Relaxed structures: Fm-3m NaCl(110) on R-3 CaPtF6(01-12)

4 cells of NaCl(110) on 3 of CaPtF6(01-12), with [001] along [01-1-1]; the film is strained by +4.1% and −3.2% in the plane and +0.7% along its normal. The learned potential PET-MAD placed the film on the substrate, for up to three pairs of terminations. DFT then relaxed up to 6 Å on each side of the interface, with the rest of the substrate held and the rest of the film rigid, and the same atoms of each slab alone.

The interface (15 Ca, 40 Cl, 90 F, 40 Na and 15 Pt atoms), relaxed in r2SCAN+rVV10:
200
Lattice="0 5.7775 0 -15.2027 0 0 0 0 51.2" pbc="T T F"
F -11.739 0.218 6.779
F -6.671 0.218 6.779
F -1.604 0.218 6.779
F -14.137 0.809 7.847
F -9.07 0.809 7.847
F -4.002 0.809 7.847
F -13.318 3.914 7.796
F -8.251 3.914 7.796
F -3.183 3.914 7.796
Pt -12.578 5.602 8.443
Pt -7.51 5.602 8.443
Pt -2.443 5.602 8.443
Ca -15.062 2.684 8.571
Ca -9.995 2.684 8.571
Ca -4.927 2.684 8.571
F -11.02 4.605 9.025
F -5.953 4.605 9.025
F -0.885 4.605 9.025
F -11.855 1.51 9.086
F -6.787 1.51 9.086
F -1.72 1.51 9.086
F -13.42 5.184 10.182
F -8.353 5.184 10.182
F -3.285 5.184 10.182
F -14.318 2.327 10.605
F -9.25 2.327 10.605
F -4.182 2.327 10.605
F -11.681 2.965 11.637
F -6.614 2.965 11.637
F -1.546 2.965 11.637
F -10.844 0.303 11.677
F -5.777 0.303 11.677
F -0.709 0.303 11.677
Pt -10.135 1.999 12.303
Pt -5.067 1.999 12.303
Pt 0 1.999 12.303
Ca -12.669 4.888 12.303
Ca -7.601 4.888 12.303
Ca -2.534 4.888 12.303
F -14.494 3.704 12.922
F -9.427 3.704 12.922
F -4.359 3.704 12.922
F -13.639 1.044 12.963
F -8.571 1.044 12.963
F -3.504 1.044 12.963
F -10.991 1.666 14.021
F -5.923 1.666 14.021
F -0.856 1.666 14.021
F -11.813 4.555 14.371
F -6.746 4.555 14.371
F -1.678 4.555 14.371
F -14.233 5.176 15.428
F -9.165 5.176 15.428
F -4.098 5.176 15.428
F -13.377 2.516 15.469
F -8.31 2.516 15.469
F -3.242 2.516 15.469
Ca -10.135 1.333 16.088
Ca -5.067 1.333 16.088
Ca 0 1.333 16.088
Pt -12.669 4.221 16.088
Pt -7.601 4.221 16.088
Pt -2.534 4.221 16.088
F -11.961 0.149 16.706
F -6.893 0.149 16.706
F -1.825 0.149 16.706
F -11.105 3.267 16.747
F -6.037 3.267 16.747
F -0.97 3.267 16.747
F -13.525 3.888 17.805
F -8.457 3.888 17.805
F -3.389 3.888 17.805
F -14.347 1 18.155
F -9.279 1 18.155
F -4.212 1 18.155
F -11.699 1.621 19.213
F -6.631 1.621 19.213
F -1.564 1.621 19.213
F -10.843 4.739 19.253
F -5.776 4.739 19.253
F -0.708 4.739 19.253
Ca -12.661 3.562 19.824
Ca -2.533 3.553 19.826
Pt -10.126 0.66 19.879
Pt -5.067 0.662 19.864
Pt -0.003 0.671 19.858
Ca -7.605 3.555 19.859
F -4.357 2.378 20.438
F -8.516 5.529 20.445
F -14.516 2.378 20.454
F -9.415 2.36 20.47
F -13.655 5.488 20.518
F -3.496 5.478 20.461
F -10.888 0.275 21.634
F -5.862 0.296 21.605
F -0.87 0.401 21.573
F -12.009 2.845 21.816
F -6.753 2.931 21.898
F -1.742 3.538 21.974
F -9.216 4.06 22.572
F -3.367 1.237 22.679
F -14.402 3.737 22.945
F -4.273 3.95 22.982
F -8.643 1.351 23.12
F -13.634 1.053 23.244
Pt -2.744 2.879 23.497
Pt -7.842 3.07 23.486
Pt -12.83 2.787 23.556
Ca -0.253 5.621 23.636
Ca -5.134 0.252 23.783
F -12.037 4.514 23.86
F -7.017 4.784 23.878
Ca -10.134 5.675 23.951
F -1.194 1.888 24.174
F -11.251 1.898 24.264
F -2.095 4.48 24.381
F -6.449 2.1 24.474
F -3.765 2.149 24.961
F -9.029 3.322 25.019
F -13.573 2.761 25.347
Na -0.268 2.655 26.477
Cl -4.339 5.471 26.5
Cl -0.189 5.583 26.451
Cl -7.995 0.085 26.607
Na -11.645 2.671 26.597
Cl -11.529 5.58 26.583
Na -7.875 2.831 26.795
Na -4.246 2.792 26.903
Na -2.191 5.592 28.406
Cl -2.167 2.698 28.5
Na -13.533 5.586 28.47
Cl -13.61 2.702 28.563
Cl -9.823 2.79 28.639
Na -9.795 5.674 28.6
Na -6.109 5.675 28.567
Cl -6.058 2.772 28.73
Na -0.288 2.717 30.537
Cl -4.092 5.632 30.497
Cl -0.319 5.606 30.499
Na -11.738 2.747 30.562
Na -4.074 2.742 30.591
Na -7.958 2.753 30.63
Cl -11.723 5.636 30.574
Cl -7.916 5.643 30.603
Cl -13.616 2.74 32.55
Cl -9.816 2.74 32.55
Cl -6.015 2.74 32.55
Cl -2.214 2.74 32.55
Na -13.616 5.628 32.55
Na -9.816 5.628 32.55
Na -6.015 5.628 32.55
Na -2.214 5.628 32.55
Na -11.716 2.74 34.526
Na -7.915 2.74 34.526
Na -4.115 2.74 34.526
Na -0.314 2.74 34.526
Cl -11.716 5.628 34.526
Cl -7.915 5.628 34.526
Cl -4.115 5.628 34.526
Cl -0.314 5.628 34.526
Cl -13.616 2.74 36.502
Cl -9.816 2.74 36.502
Cl -6.015 2.74 36.502
Cl -2.214 2.74 36.502
Na -13.616 5.628 36.502
Na -9.816 5.628 36.502
Na -6.015 5.628 36.502
Na -2.214 5.628 36.502
Na -11.716 2.74 38.478
Na -7.915 2.74 38.478
Na -4.115 2.74 38.478
Na -0.314 2.74 38.478
Cl -11.716 5.628 38.478
Cl -7.915 5.628 38.478
Cl -4.115 5.628 38.478
Cl -0.314 5.628 38.478
Na -13.619 5.628 40.428
Na -9.818 5.628 40.428
Na -6.018 5.628 40.428
Na -2.217 5.628 40.428
Cl -13.616 2.738 40.474
Cl -9.815 2.738 40.474
Cl -6.014 2.738 40.474
Cl -2.214 2.738 40.474
Cl -11.717 5.625 42.421
Cl -7.917 5.625 42.421
Cl -4.116 5.625 42.421
Cl -0.316 5.625 42.421
Na -11.711 2.742 42.505
Na -7.91 2.742 42.505
Na -4.11 2.742 42.505
Na -0.309 2.742 42.505
Na -13.621 5.632 44.258
Na -9.82 5.632 44.258
Na -6.019 5.632 44.258
Na -2.219 5.632 44.258
Cl -13.612 2.735 44.439
Cl -9.811 2.735 44.439
Cl -6.011 2.735 44.439
Cl -2.21 2.735 44.439

The strained slab of Fm-3m NaCl(110) alone (40 Cl and 40 Na atoms), relaxed in r2SCAN+rVV10:
80
Lattice="0 5.7775 0 -15.2027 0 0 0 0 32" pbc="T T F"
Cl -11.692 5.623 7.075
Cl -7.891 5.623 7.075
Cl -4.09 5.623 7.075
Cl -0.29 5.623 7.075
Na -11.697 2.739 7.254
Na -7.896 2.739 7.254
Na -4.096 2.739 7.254
Na -0.295 2.739 7.254
Na -13.592 5.625 9.009
Na -9.792 5.625 9.009
Na -5.991 5.625 9.009
Na -2.19 5.625 9.009
Cl -13.595 2.736 9.092
Cl -9.795 2.736 9.092
Cl -5.994 2.736 9.092
Cl -2.194 2.736 9.092
Cl -11.693 5.626 11.041
Cl -7.893 5.626 11.041
Cl -4.092 5.626 11.041
Cl -0.291 5.626 11.041
Na -11.694 2.738 11.083
Na -7.894 2.738 11.083
Na -4.093 2.738 11.083
Na -0.292 2.738 11.083
Cl -13.594 2.739 13.035
Cl -9.793 2.739 13.035
Cl -5.992 2.739 13.035
Cl -2.192 2.739 13.035
Na -13.594 5.628 13.035
Na -9.793 5.628 13.035
Na -5.992 5.628 13.035
Na -2.192 5.628 13.035
Na -11.693 2.739 15.011
Na -7.893 2.739 15.011
Na -4.092 2.739 15.011
Na -0.291 2.739 15.011
Cl -11.693 5.628 15.011
Cl -7.893 5.628 15.011
Cl -4.092 5.628 15.011
Cl -0.291 5.628 15.011
Cl -13.594 2.739 16.987
Cl -9.793 2.739 16.987
Cl -5.992 2.739 16.987
Cl -2.192 2.739 16.987
Na -13.594 5.628 16.987
Na -9.793 5.628 16.987
Na -5.992 5.628 16.987
Na -2.192 5.628 16.987
Na -11.693 2.739 18.963
Na -7.893 2.739 18.963
Na -4.092 2.739 18.963
Na -0.291 2.739 18.963
Cl -11.693 5.628 18.963
Cl -7.893 5.628 18.963
Cl -4.092 5.628 18.963
Cl -0.291 5.628 18.963
Na -13.596 5.628 20.913
Na -9.796 5.628 20.913
Na -5.995 5.628 20.913
Na -2.194 5.628 20.913
Cl -13.593 2.738 20.96
Cl -9.792 2.738 20.96
Cl -5.992 2.738 20.96
Cl -2.191 2.738 20.96
Cl -11.695 5.625 22.907
Cl -7.894 5.625 22.907
Cl -4.093 5.625 22.907
Cl -0.293 5.625 22.907
Na -11.688 2.741 22.99
Na -7.888 2.741 22.99
Na -4.087 2.741 22.99
Na -0.286 2.741 22.99
Na -13.598 5.631 24.744
Na -9.797 5.631 24.744
Na -5.997 5.631 24.744
Na -2.196 5.631 24.744
Cl -13.589 2.735 24.925
Cl -9.788 2.735 24.925
Cl -5.988 2.735 24.925
Cl -2.187 2.735 24.925
